Relaxed structures from a DFT study of the aqueous equilibrium [TiO(OH)4]²⁻ + C6H8O7 ⇌ [Ti(C6H5O7)(OH)3]²⁻ + 2 H2O; ligand, in any protonation state: citrate

They can include metastable forms and fragments. Learned potentials proposed many of the starting structures.

A dissolved species (6 C, 8 H, 10 O and 1 Ti atoms, charge -2, singlet), relaxed in B3LYP-D4 in a continuum of water:
25
pbc="F F F"
Ti 0.79 0.233 1.833
O 0.778 0.304 -0.144
C -0.391 -0.171 -0.778
C -0.506 0.438 -2.189
C -0.357 1.945 -2.242
O 0.488 2.472 -1.369
O -0.938 2.649 -3.058
C -0.347 -1.704 -0.882
C -0.095 -2.456 0.422
O -0.248 -3.694 0.425
O 0.284 -1.802 1.456
C -1.595 0.244 0.114
O -1.265 0.518 1.322
O -2.751 0.266 -0.332
H 0.312 0.028 -2.806
H -1.453 0.154 -2.664
H -1.275 -2.088 -1.332
H 0.473 -1.977 -1.567
O 0.111 0.044 3.573
O 1.226 2.045 1.976
O 2.541 -0.402 2.08
H 0.802 1.71 -0.756
H -0.845 0.051 3.724
H 1.578 2.548 1.227
H 2.684 -1.354 1.966

A dissolved species (6 C, 10 H, 11 O and 1 Ti atoms, charge -2, singlet), relaxed in B3LYP-D4 in a continuum of water:
28
pbc="F F F"
Ti -1.656 0.096 1.363
O -0.466 0.353 -0.392
C 0.753 -0.403 -0.504
C 0.472 -1.656 -1.369
C -0.265 -1.355 -2.682
O -0.038 -2.072 -3.679
O -1.116 -0.4 -2.659
C 1.854 0.452 -1.13
C 2.276 1.723 -0.384
O 3.064 2.49 -0.991
O 1.856 1.925 0.797
C 1.104 -0.879 0.915
O 0.15 -0.754 1.775
O 2.2 -1.39 1.158
H -0.18 -2.344 -0.805
H 1.41 -2.184 -1.578
H 2.758 -0.167 -1.241
H 1.554 0.737 -2.149
O -2.278 0.21 3.099
O -2.316 -1.583 0.943
O -2.926 1.063 0.437
O -0.535 1.943 1.809
H -0.93 0.21 -1.307
H -2.087 0.923 3.726
H -1.796 -2.364 1.19
H -2.85 1.352 -0.484
H -0.396 2.149 2.746
H 0.384 1.928 1.394

A dissolved species (6 C, 8 H, 10 O and 1 Ti atoms, charge -2, singlet), relaxed in B3LYP-D4 in a continuum of water:
25
pbc="F F F"
Ti 0.242 0.131 2.069
O -0.855 -0.148 0.239
C -0.015 -0.087 -0.927
C 0.642 -1.457 -1.12
C 1.419 -2.007 0.072
O 1.278 -1.443 1.218
O 2.142 -3.002 -0.1
C -0.871 0.288 -2.145
C -1.773 1.509 -1.926
O -2.246 1.66 -0.745
O -2.031 2.258 -2.89
C 1.081 0.977 -0.645
O 1.276 1.217 0.602
O 1.712 1.497 -1.572
H -0.149 -2.19 -1.348
H 1.312 -1.43 -1.992
H -0.227 0.444 -3.018
H -1.537 -0.562 -2.372
O 1.59 0.554 3.263
O -0.692 -1.175 3.015
O -0.918 1.524 2.446
H -1.556 0.59 0.052
H 2.3 1.167 3.017
H -0.437 -2.102 2.888
H -1.687 1.789 1.92

A dissolved species (6 C, 8 H, 10 O and 1 Ti atoms, charge -2, singlet), relaxed in B3LYP-D4 in a continuum of water:
25
pbc="F F F"
Ti 1.815 -0.815 0.664
O 0.246 0.381 0.668
C -0.852 -0.02 -0.12
C -2.146 0.599 0.446
C -2.06 2.09 0.724
O -0.886 2.548 1.128
O -3.026 2.836 0.633
C -0.625 0.413 -1.582
C 0.703 -0.022 -2.2
O 0.858 0.144 -3.426
O 1.613 -0.521 -1.449
C -0.923 -1.566 -0.059
O 0.167 -2.113 0.337
O -1.945 -2.179 -0.4
H -2.371 0.127 1.418
H -2.998 0.414 -0.219
H -0.648 1.515 -1.633
H -1.441 0.052 -2.225
O 2.949 0.648 0.89
O 3.035 -2.133 0.084
O 1.801 -1.358 2.459
H -0.216 1.772 1.064
H 2.589 1.544 0.965
H 3.123 -2.252 -0.873
H 1.238 -2.107 2.707

A dissolved species (6 C, 8 H, 10 O and 1 Ti atoms, charge -2, singlet), relaxed in B3LYP-D4 in a continuum of water:
25
pbc="F F F"
Ti -0.935 -1.749 0.691
O -0.58 -0.114 -0.693
C 0.489 0.742 -0.257
C 0.318 2.127 -0.895
C -1.084 2.725 -0.726
O -2.059 1.896 -0.702
O -1.211 3.966 -0.658
C 1.817 0.104 -0.674
C 2.058 -1.329 -0.208
O 3.191 -1.816 -0.354
O 1.078 -1.995 0.293
C 0.418 0.811 1.292
O -0.213 -0.167 1.836
O 0.966 1.728 1.913
H 0.495 2.03 -1.98
H 1.073 2.816 -0.5
H 2.655 0.727 -0.33
H 1.861 0.09 -1.776
O -1.431 -2.759 -0.781
O -0.793 -3.039 2.013
O -2.634 -1.108 1.095
H -1.384 0.528 -0.741
H -1.426 -2.388 -1.676
H 0.052 -3.495 2.15
H -2.721 -0.332 1.669

A dissolved species (6 C, 8 H, 10 O and 1 Ti atoms, charge -2, singlet), relaxed in B3LYP-D4 in a continuum of water:
25
pbc="F F F"
Ti 1.325 -1.247 -0.166
O 0.682 0.461 0.195
C -0.616 0.777 -0.238
C -1.199 1.862 0.66
C -1.297 1.479 2.148
O -0.959 0.316 2.529
O -1.734 2.371 2.923
C -0.501 1.192 -1.718
C 0.322 0.249 -2.606
O 0.315 0.442 -3.829
O 1.019 -0.713 -2.079
C -1.474 -0.513 -0.171
O -0.776 -1.589 -0.108
O -2.71 -0.471 -0.24
H -2.205 2.147 0.317
H -0.574 2.765 0.583
H -1.49 1.316 -2.184
H 0.001 2.173 -1.767
O 0.959 -1.529 1.972
O 3.125 -0.947 0.082
O 1.38 -3.082 -0.536
H 1.73 -1.354 2.535
H 0.281 -0.829 2.201
H 3.799 -1.64 0.157
H 0.597 -3.636 -0.662

A dissolved species (6 C, 10 H, 11 O and 1 Ti atoms, charge -2, singlet), relaxed in B3LYP-D4 in a continuum of water:
28
pbc="F F F"
Ti -1.506 1.017 -0.575
O 0.246 0.61 0.161
C 0.887 -0.567 0.589
C 2.423 -0.341 0.541
C 2.962 0.202 -0.767
O 4.052 -0.114 -1.223
O 2.206 1.097 -1.385
C 0.485 -1.745 -0.323
C -1.005 -2.046 -0.281
O -1.815 -1.045 -0.271
O -1.401 -3.226 -0.269
C 0.551 -0.917 2.078
O 1.041 -1.977 2.527
O -0.165 -0.112 2.744
H 2.686 0.411 1.305
H 2.959 -1.265 0.784
H 0.738 -1.48 -1.363
H 1.045 -2.649 -0.06
O -1.372 2.883 -0.372
O -3.346 0.974 -0.993
O -2.123 1.092 1.575
O -0.884 0.884 -2.328
H -1.54 0.978 -3.035
H -3.783 0.109 -0.991
H 1.324 1.139 -0.886
H -1.339 0.69 2.072
H -2.213 2.001 1.897
H -1.113 3.397 -1.151

A dissolved species (6 C, 8 H, 10 O and 1 Ti atoms, charge -2, singlet), relaxed in B3LYP-D4 in a continuum of water:
25
pbc="F F F"
Ti -1.446 -0.2 -1.47
O -0.374 -0.686 0.353
C 0.721 0.215 0.593
C 1.76 -0.479 1.484
C 2.174 -1.873 0.998
O 3.329 -2.282 1.239
O 1.275 -2.558 0.398
C 0.171 1.473 1.27
C -0.965 2.196 0.55
O -1.302 3.319 0.962
O -1.55 1.612 -0.432
C 1.313 0.592 -0.792
O 0.505 0.414 -1.777
O 2.453 1.054 -0.892
H 1.319 -0.61 2.487
H 2.643 0.161 1.595
H -0.215 1.188 2.263
H 0.987 2.19 1.442
O -2.965 -0.818 -0.611
O -0.954 -1.808 -2.273
O -2.152 0.66 -2.948
H 0.093 -1.603 0.29
H -2.929 -1.176 0.289
H -1.514 -2.585 -2.121
H -2.378 1.602 -2.897

A dissolved species with 12 outer waters (6 C, 32 H, 22 O and 1 Ti atoms, charge -2, singlet), relaxed in B3LYP-D4 in a continuum of water:
61
pbc="F F F"
Ti 0.805 0.602 1.156
O 0.9 0.565 -0.824
C -0.232 0.048 -1.497
C -0.271 0.609 -2.93
C -0.186 2.117 -3.017
O 0.574 2.717 -2.12
O -0.751 2.772 -3.887
C -0.171 -1.489 -1.546
C 0.18 -2.157 -0.226
O 0.273 -3.41 -0.198
O 0.378 -1.446 0.809
C -1.483 0.481 -0.682
O -1.214 0.835 0.519
O -2.623 0.448 -1.167
H 0.612 0.221 -3.466
H -1.16 0.265 -3.468
H -1.128 -1.903 -1.901
H 0.593 -1.795 -2.277
O 0.078 0.272 2.91
O 0.979 2.472 1.281
O 2.54 0.188 1.53
H 0.903 2.009 -1.467
H -0.876 0.426 3.033
H 1.787 2.762 1.745
H 3.028 -0.654 1.338
O -3.836 -0.127 -3.585
H -3.33 0.05 -2.759
H -3.415 0.445 -4.268
O 1.123 1.97 4.729
H 1.136 1.569 5.611
H 0.755 1.274 4.119
O -2.666 1.559 -5.475
H -2.211 1.054 -6.166
H -1.944 1.983 -4.954
O -0.709 3.577 3.202
H -0.184 3.257 2.43
H -0.207 3.209 3.955
O -6.41 0.72 -3.192
H -5.469 0.438 -3.324
H -6.346 1.6 -2.792
O 3.729 -2.156 0.885
H 4.622 -2.335 1.215
H 3.135 -2.834 1.31
O 1.932 -3.843 2.018
H 1.28 -3.784 1.281
H 1.568 -3.246 2.713
O 0.912 -2.107 3.968
H 1.572 -1.866 4.634
H 0.608 -1.243 3.585
O -0.3 -4.898 -2.425
H -0.091 -4.363 -1.62
H -0.21 -5.819 -2.139
O 3.394 2.359 3.101
H 2.691 2.275 3.782
H 3.295 1.534 2.579
O 3.236 -0.79 -1.59
H 3.441 -1.325 -0.798
H 2.43 -0.29 -1.334
O -2.651 1.565 2.779
H -2.354 1.311 1.879
H -2.064 2.324 2.997

A dissolved species with 12 outer waters (6 C, 32 H, 22 O and 1 Ti atoms, charge -2, singlet), relaxed in B3LYP-D4 in a continuum of water:
61
pbc="F F F"
Ti -0.031 0.587 0.55
O -0.162 0.584 -1.413
C -1.385 0.123 -1.945
C -1.618 0.734 -3.342
C -1.48 2.242 -3.407
O -0.563 2.779 -2.615
O -2.134 2.941 -4.167
C -1.355 -1.411 -2.05
C -0.907 -2.105 -0.773
O -0.687 -3.341 -0.791
O -0.769 -1.411 0.283
C -2.5 0.574 -0.961
O -2.066 1.044 0.144
O -3.703 0.451 -1.254
H -0.853 0.325 -4.023
H -2.601 0.447 -3.735
H -2.346 -1.804 -2.326
H -0.666 -1.7 -2.858
O -0.629 0.362 2.317
O 0.621 2.31 0.686
O 1.688 -0.233 0.603
H -0.181 2.038 -2.031
H -1.55 0.053 2.501
H 1.195 2.697 -0.026
H 1.707 -1.213 0.626
O 2.035 2.939 2.929
H 2.528 3.76 2.786
H 1.521 2.78 2.095
O 1.626 -3.065 1.189
H 1.343 -2.65 2.035
H 0.799 -3.251 0.705
O -3.155 -0.548 2.886
H -3.855 -0.238 2.259
H -3.444 -0.238 3.757
O 5.46 1.025 1.342
H 6.097 0.298 1.4
H 4.712 0.761 1.937
O 2.395 3.196 -1.192
H 2.934 3.927 -0.853
H 2.967 2.388 -1.103
O -5.085 0.303 1.113
H -5.779 -0.361 0.987
H -4.642 0.384 0.23
O 3.715 0.849 -0.86
H 4.417 0.933 -0.176
H 2.971 0.408 -0.375
O -0.881 -4.739 -3.095
H -0.798 -4.212 -2.255
H 0.022 -4.797 -3.442
O 3.198 0.404 2.771
H 2.666 0.164 1.968
H 2.876 1.31 2.977
O 1.031 -1.535 3.513
H 0.385 -0.905 3.111
H 1.856 -1.015 3.519
O -0.083 1.96 4.508
H 0.682 2.457 4.155
H -0.319 1.376 3.749
O -2.519 -3.332 -4.824
H -1.928 -3.847 -4.222
H -2.771 -3.96 -5.516

A dissolved species with 12 outer waters (6 C, 32 H, 22 O and 1 Ti atoms, charge -2, singlet), relaxed in B3LYP-D4 in a continuum of water:
61
pbc="F F F"
Ti 0.101 -0.393 0.894
O -1.055 -0.435 -0.953
C -0.236 -0.245 -2.12
C 0.395 -1.591 -2.486
C 1.146 -2.298 -1.37
O 1.086 -1.85 -0.178
O 1.792 -3.332 -1.655
C -1.104 0.281 -3.271
C -1.955 1.492 -2.891
O -2.439 1.517 -1.718
O -2.166 2.383 -3.756
C 0.88 0.765 -1.743
O 1.109 0.851 -0.479
O 1.49 1.391 -2.613
H -0.403 -2.276 -2.815
H 1.076 -1.467 -3.341
H -0.474 0.51 -4.137
H -1.803 -0.518 -3.569
O 1.423 -0.197 2.124
O -0.918 -1.742 1.63
O -0.977 1.066 1.436
H -1.754 0.306 -1.031
H 2.174 0.461 2.155
H -0.838 -2.699 1.374
H -1.681 1.415 0.868
O 1.836 -4.996 0.512
H 1.975 -5.9 0.19
H 1.931 -4.419 -0.287
O 1.904 -4.315 -4.225
H 2.54 -5.044 -4.181
H 1.869 -3.958 -3.306
O -0.784 -4.39 1.066
H 0.148 -4.659 0.866
H -1.278 -4.584 0.256
O 0.56 0.14 4.758
H 0.873 -0.108 3.858
H -0.384 0.389 4.606
O 2.171 3.238 0.48
H 1.844 2.423 0.039
H 1.462 3.435 1.137
O -2.948 -1.694 3.426
H -2.723 -2.355 4.097
H -2.209 -1.743 2.763
O 3.373 1.645 2.414
H 3.094 2.274 1.706
H 2.981 2.023 3.232
O -2.012 0.866 4.013
H -1.678 1.018 3.099
H -2.445 -0.015 3.942
O -0.693 2.621 -6.043
H 0.205 2.837 -5.751
H -1.205 2.502 -5.205
O 0.183 3.413 2.423
H 0.709 3.165 3.214
H -0.23 2.572 2.12
O 1.806 2.532 4.553
H 1.353 1.675 4.774
H 1.98 2.978 5.395
O -3.871 4.415 -3.084
H -3.254 3.678 -3.324
H -3.948 4.945 -3.891

A dissolved species with 12 outer waters (6 C, 32 H, 22 O and 1 Ti atoms, charge -2, singlet), relaxed in B3LYP-D4 in a continuum of water:
61
pbc="F F F"
Ti 0.376 -0.645 1.363
O -0.598 -0.988 -0.578
C 0.323 -0.863 -1.68
C 1.07 -2.189 -1.828
C 1.743 -2.729 -0.573
O 1.556 -2.144 0.548
O 2.449 -3.753 -0.687
C -0.454 -0.531 -2.961
C -1.334 0.711 -2.838
O -1.848 0.942 -1.694
O -1.528 1.429 -3.848
C 1.317 0.268 -1.305
O 1.391 0.517 -0.056
O 1.986 0.842 -2.177
H 0.356 -2.959 -2.162
H 1.831 -2.102 -2.617
H 0.244 -0.418 -3.799
H -1.118 -1.38 -3.194
O 1.641 -0.113 2.59
O -0.541 -1.999 2.234
O -0.895 0.662 1.663
H -1.264 -0.258 -0.757
H 2.108 0.748 2.454
H -0.072 -2.828 2.514
H -1.809 0.672 1.3
O 2.589 -5.332 1.519
H 3.488 -5.306 1.878
H 2.608 -4.728 0.732
O 0.082 3.196 1.634
H -0.282 2.28 1.729
H -0.312 3.483 0.784
O -3.497 0.495 0.602
H -3.461 -0.46 0.865
H -3.205 0.536 -0.327
O 0.894 -4.057 3.307
H 1.486 -4.524 2.67
H 1.479 -3.394 3.743
O -2.454 4.015 -3.323
H -2.238 4.058 -2.369
H -2.182 3.098 -3.56
O -1.636 3.523 -0.628
H -2.362 3.509 0.037
H -1.645 2.608 -0.991
O 2.663 2.408 1.974
H 1.762 2.8 1.826
H 3.074 2.954 2.662
O -3.143 -2.091 1.414
H -2.214 -2.111 1.761
H -3.7 -2.369 2.156
O 2.494 -2.021 4.343
H 2.244 -1.738 5.235
H 2.216 -1.278 3.75
O -0.282 0.96 -6.241
H -0.729 1.123 -5.374
H -0.534 1.715 -6.793
O 3.743 2.57 -0.686
H 3.148 1.993 -1.209
H 3.398 2.508 0.23
O -3.617 3.172 1.334
H -3.181 3.315 2.187
H -3.626 2.195 1.217
